Relaxed structures from a DFT study of Ru(CH3C(CH2)C(CH2)CH2)(CO)3 adsorbed on Ru/Si-terminated CsCl-type RuSi(110)

They can include metastable forms and reference structures, such as a clean host or a free molecule. Learned potentials proposed many of the starting structures, and made any amorphous part.

A slab (C9H9O3Ru57Si56), relaxed in rev-vdW-DF2 with the first 56 atoms held:
134
Lattice="14.3579 0 0 -4.786 11.8446 0 0 0 25" pbc="T T F"
Si 3.59 0 6
Si 10.768 0 6
Ru 1.196 0.846 6
Ru 8.375 0.846 6
Si 5.982 1.692 6
Si 13.161 1.692 6
Ru 3.59 2.538 6
Ru 10.768 2.538 6
Si 1.196 3.384 6
Si 8.375 3.384 6
Ru -1.196 4.23 6
Ru 5.982 4.23 6
Si 3.59 5.076 6
Si 10.768 5.076 6
Ru 1.196 5.922 6
Ru 8.375 5.922 6
Si -1.196 6.768 6
Si 5.982 6.768 6
Ru 3.59 7.614 6
Ru 10.768 7.614 6
Si 1.197 8.46 6
Si 8.375 8.46 6
Ru -1.196 9.306 6
Ru 5.982 9.306 6
Si -3.59 10.152 6
Si 3.59 10.152 6
Ru 1.197 10.999 6
Ru 8.375 10.999 6
Si 0 0 8.072
Si 7.179 0 8.072
Ru 4.786 0.846 8.072
Ru 11.965 0.846 8.072
Si 2.393 1.692 8.072
Si 9.572 1.692 8.072
Ru 0 2.538 8.072
Ru 7.179 2.538 8.072
Si 4.786 3.384 8.072
Si 11.965 3.384 8.072
Ru 2.393 4.23 8.072
Ru 9.572 4.23 8.072
Si 0 5.076 8.072
Si 7.179 5.076 8.072
Ru -2.393 5.922 8.072
Ru 4.786 5.922 8.072
Si 2.393 6.768 8.072
Si 9.572 6.768 8.072
Ru 0 7.614 8.072
Ru 7.179 7.614 8.072
Si -2.393 8.46 8.072
Si 4.786 8.46 8.072
Ru 2.393 9.306 8.072
Ru 9.572 9.306 8.072
Si 0 10.152 8.072
Si 7.179 10.152 8.072
Ru -2.393 10.999 8.072
Ru 4.786 10.999 8.072
Ru 1.223 0.816 10.101
Ru 8.372 0.842 10.08
Ru 3.597 2.537 10.076
Ru 10.782 2.541 10.063
Ru 5.991 4.249 10.084
Ru -1.203 4.266 10.109
Ru 8.398 5.933 10.08
Ru 1.172 5.972 10.134
Ru 3.587 7.616 10.082
Ru -1.185 9.279 10.141
Ru 5.986 9.311 10.075
Ru 1.183 10.996 10.068
Ru 8.403 10.963 10.115
Si 3.607 0.031 10.194
Si 10.773 0.006 10.173
Si 5.989 1.702 10.173
Si 13.167 1.689 10.179
Si 1.197 3.376 10.179
Si 8.367 3.374 10.168
Si 3.589 5.072 10.182
Si 10.759 5.059 10.189
Si -1.177 6.777 10.246
Si 5.966 6.762 10.17
Ru 10.772 7.627 10.154
Si 8.355 8.447 10.187
Si 1.224 8.472 10.196
Si -3.581 10.171 10.231
Si 3.607 10.163 10.164
Ru 4.836 0.868 12.115
Ru 11.945 0.857 12.11
Ru 0.008 2.525 12.111
Ru 7.166 2.543 12.117
Ru 2.398 4.209 12.111
Ru 9.533 4.175 12.093
Ru 4.759 5.919 12.127
Ru 7.126 7.581 12.096
Ru 2.438 9.364 12.102
Si 0.021 10.184 12.15
Ru 4.808 11.005 12.117
Si 11.952 3.339 12.23
Si 0.019 5.055 12.248
Ru 11.969 5.849 12.222
Si 2.415 6.765 12.242
Si -2.383 8.475 12.225
Ru 9.506 9.347 12.247
Si 7.145 10.154 12.249
Ru -2.354 10.996 12.209
Si 7.24 0.046 12.324
Si 14.335 0.02 12.262
Si 2.412 1.702 12.289
Si 9.539 1.657 12.346
Si 4.793 3.4 12.331
Si 7.129 5.043 12.315
Si 9.451 6.676 12.266
Ru 0.041 7.659 12.294
Si 4.779 8.469 12.31
Ru 10.707 7.555 14.151
C 9.46 9.258 14.327
C -2.116 10.463 14.349
C 11.699 5.797 14.378
C 0.08 7.262 14.51
C -0.344 8.606 14.519
H -0.619 6.46 14.721
H 0.565 10.63 14.747
H -1.357 11.167 14.72
C -1.769 9.061 14.78
H 1.706 9.272 14.827
H -3.077 10.77 14.775
H 1.097 7.058 14.855
C 0.681 9.591 15.079
O 11.961 4.981 15.188
O 8.943 9.839 15.213
C 9.414 6.768 15.34
C -2.455 8.467 15.862
O 8.643 6.299 16.056
H 0.575 9.582 16.179
H -1.981 7.653 16.416
H -3.177 9.063 16.424

A slab (C9H9O3Ru57Si56), relaxed in rev-vdW-DF2 with the first 56 atoms held:
134
Lattice="14.3579 0 0 -4.786 11.8446 0 0 0 25" pbc="T T F"
Si 3.59 0 6
Si 10.768 0 6
Ru 1.196 0.846 6
Ru 8.375 0.846 6
Si 5.982 1.692 6
Si 13.161 1.692 6
Ru 3.59 2.538 6
Ru 10.768 2.538 6
Si 1.196 3.384 6
Si 8.375 3.384 6
Ru -1.196 4.23 6
Ru 5.982 4.23 6
Si 3.59 5.076 6
Si 10.768 5.076 6
Ru 1.196 5.922 6
Ru 8.375 5.922 6
Si -1.196 6.768 6
Si 5.982 6.768 6
Ru 3.59 7.614 6
Ru 10.768 7.614 6
Si 1.197 8.46 6
Si 8.375 8.46 6
Ru -1.196 9.306 6
Ru 5.982 9.306 6
Si -3.59 10.152 6
Si 3.59 10.152 6
Ru 1.197 10.999 6
Ru 8.375 10.999 6
Si 0 0 8.072
Si 7.179 0 8.072
Ru 4.786 0.846 8.072
Ru 11.965 0.846 8.072
Si 2.393 1.692 8.072
Si 9.572 1.692 8.072
Ru 0 2.538 8.072
Ru 7.179 2.538 8.072
Si 4.786 3.384 8.072
Si 11.965 3.384 8.072
Ru 2.393 4.23 8.072
Ru 9.572 4.23 8.072
Si 0 5.076 8.072
Si 7.179 5.076 8.072
Ru -2.393 5.922 8.072
Ru 4.786 5.922 8.072
Si 2.393 6.768 8.072
Si 9.572 6.768 8.072
Ru 0 7.614 8.072
Ru 7.179 7.614 8.072
Si -2.393 8.46 8.072
Si 4.786 8.46 8.072
Ru 2.393 9.306 8.072
Ru 9.572 9.306 8.072
Si 0 10.152 8.072
Si 7.179 10.152 8.072
Ru -2.393 10.999 8.072
Ru 4.786 10.999 8.072
Ru 1.175 0.834 10.073
Ru 8.389 0.805 10.12
Ru 3.577 2.525 10.084
Ru 10.798 2.482 10.119
Ru -1.201 4.218 10.076
Ru 5.975 4.235 10.073
Ru 1.202 5.934 10.083
Ru 8.348 5.965 10.102
Ru 3.613 7.63 10.087
Ru 10.751 7.652 10.116
Ru -1.2 9.312 10.092
Ru 1.194 10.995 10.082
Si 3.594 0.007 10.178
Si 5.97 1.698 10.172
Si 13.169 1.708 10.202
Si 1.199 3.39 10.17
Si 8.362 3.393 10.167
Si 3.583 5.073 10.176
Si 10.776 5.081 10.165
Si -1.185 6.761 10.179
Si 5.963 6.752 10.203
Si 8.378 8.45 10.197
Si 1.195 8.457 10.172
Ru 5.979 9.34 10.175
Si 3.572 10.137 10.195
Si -3.557 10.164 10.191
Ru 8.382 10.969 10.198
Si 10.769 0.005 10.255
Ru 4.802 0.847 12.123
Ru 0.038 2.56 12.115
Ru 7.154 2.554 12.105
Ru 2.384 4.231 12.115
Ru 9.581 4.246 12.083
Ru -2.364 5.89 12.11
Ru 4.747 5.895 12.12
Ru -0.001 7.623 12.122
Ru 2.366 9.279 12.119
Ru -2.375 11.055 12.121
Si 7.137 0.003 12.213
Si 0.034 0.055 12.17
Si 9.533 1.752 12.166
Si 7.171 5.038 12.238
Si -2.334 8.431 12.23
Si 4.755 8.433 12.228
Si 7.131 10.136 12.226
Ru 11.952 0.874 12.332
Si 2.449 1.738 12.339
Si 4.753 3.362 12.34
Si 11.977 3.401 12.273
Si 0.03 5.103 12.327
Si 2.359 6.737 12.33
Si 9.624 6.724 12.256
Ru 7.185 7.559 12.251
Ru 9.698 9.241 12.309
Si 0 10.156 12.302
Ru 4.744 11.022 12.328
C 10.004 9.594 14.29
C 7.243 7.333 14.357
Ru 7.926 9.168 14.442
C 12.528 0.536 14.495
C 11.122 0.614 14.531
C 5.504 11.202 14.49
C 4.086 11.319 14.454
H 8.389 0.435 14.643
H 8.236 11.409 14.639
H 9.546 2.147 14.811
H 3.502 10.459 14.79
H 13.107 1.381 14.879
O -3.502 9.962 15.023
O 6.989 6.441 15.1
H 5.313 9.161 15.12
C 10.512 1.82 15.22
H 11.193 2.681 15.176
C 6.063 9.967 15.156
H 6.195 10.238 16.219
H 10.348 1.556 16.28
C 8.281 9.018 16.299
O 8.446 8.888 17.433

A slab (C9H9O3Ru57Si56), relaxed in rev-vdW-DF2 with the first 56 atoms held:
134
Lattice="14.3579 0 0 -4.786 11.8446 0 0 0 25" pbc="T T F"
Si 3.59 0 6
Si 10.768 0 6
Ru 1.196 0.846 6
Ru 8.375 0.846 6
Si 5.982 1.692 6
Si 13.161 1.692 6
Ru 3.59 2.538 6
Ru 10.768 2.538 6
Si 1.196 3.384 6
Si 8.375 3.384 6
Ru -1.196 4.23 6
Ru 5.982 4.23 6
Si 3.59 5.076 6
Si 10.768 5.076 6
Ru 1.196 5.922 6
Ru 8.375 5.922 6
Si -1.196 6.768 6
Si 5.982 6.768 6
Ru 3.59 7.614 6
Ru 10.768 7.614 6
Si 1.197 8.46 6
Si 8.375 8.46 6
Ru -1.196 9.306 6
Ru 5.982 9.306 6
Si -3.59 10.152 6
Si 3.59 10.152 6
Ru 1.197 10.999 6
Ru 8.375 10.999 6
Si 0 0 8.072
Si 7.179 0 8.072
Ru 4.786 0.846 8.072
Ru 11.965 0.846 8.072
Si 2.393 1.692 8.072
Si 9.572 1.692 8.072
Ru 0 2.538 8.072
Ru 7.179 2.538 8.072
Si 4.786 3.384 8.072
Si 11.965 3.384 8.072
Ru 2.393 4.23 8.072
Ru 9.572 4.23 8.072
Si 0 5.076 8.072
Si 7.179 5.076 8.072
Ru -2.393 5.922 8.072
Ru 4.786 5.922 8.072
Si 2.393 6.768 8.072
Si 9.572 6.768 8.072
Ru 0 7.614 8.072
Ru 7.179 7.614 8.072
Si -2.393 8.46 8.072
Si 4.786 8.46 8.072
Ru 2.393 9.306 8.072
Ru 9.572 9.306 8.072
Si 0 10.152 8.072
Si 7.179 10.152 8.072
Ru -2.393 10.999 8.072
Ru 4.786 10.999 8.072
Ru 8.369 0.846 10.087
Ru 1.204 0.855 10.082
Ru 3.63 2.485 10.142
Ru 10.762 2.538 10.085
Ru -1.19 4.224 10.079
Ru 5.977 4.224 10.079
Ru 1.205 5.927 10.073
Ru 8.368 5.931 10.08
Ru 10.777 7.617 10.084
Ru 3.556 7.668 10.137
Ru -1.186 9.312 10.077
Ru 5.98 9.3 10.081
Ru 8.379 11 10.079
Si 10.78 0.005 10.17
Si 6.007 1.709 10.188
Si 13.165 1.691 10.182
Si 1.189 3.385 10.183
Si 8.38 3.395 10.174
Si 3.588 5.076 10.179
Si 10.767 5.077 10.179
Si -1.207 6.756 10.171
Si 5.984 6.77 10.183
Si 1.177 8.441 10.195
Si 8.371 8.461 10.183
Si -3.599 10.144 10.169
Si 3.61 10.167 10.195
Ru 1.198 11.006 10.168
Si -1.214 11.83 10.202
Ru 11.973 0.853 12.116
Ru -0.004 2.53 12.126
Ru 7.201 2.556 12.118
Ru 2.377 4.242 12.11
Ru 9.569 4.253 12.116
Ru 4.794 5.909 12.11
Ru 11.958 5.898 12.119
Ru -0.042 7.585 12.104
Ru 7.174 7.623 12.126
Ru 9.562 9.297 12.117
Ru -2.432 10.966 12.107
Ru 4.822 11.017 12.106
Si 2.357 1.696 12.238
Si -0.04 10.118 12.234
Si 7.207 0.018 12.265
Ru 4.755 0.86 12.32
Si 9.627 1.739 12.267
Si 4.77 3.399 12.261
Si 11.954 3.378 12.313
Si -0.024 5.047 12.313
Si 7.196 5.11 12.288
Si 2.389 6.743 12.253
Si 9.581 6.777 12.313
Si -2.447 8.413 12.308
Si 4.804 8.456 12.261
Ru 2.396 9.276 12.29
Si 7.205 10.165 12.307
Si 9.543 11.83 12.313
C 4.494 0.793 14.323
Ru 1.182 10.929 14.336
C 2.39 9.181 14.355
H 6.734 2.621 14.522
H 8.452 0.925 14.697
C -0.291 9.89 14.94
C 7.951 0.063 15.135
O 3.842 1.206 15.21
O 2.838 8.509 15.216
H 3.792 11.02 15.231
O -1.109 9.273 15.477
C 6.975 2.804 15.593
H 8.067 2.948 15.643
H 6.49 3.745 15.881
C 6.906 0.292 16.067
C 6.516 1.664 16.454
C 1.443 10.97 16.538
H 2.012 10.066 16.762
H 0.539 11.112 17.133
C 5.843 1.883 17.596
H 5.579 2.895 17.903
H 5.55 1.073 18.264
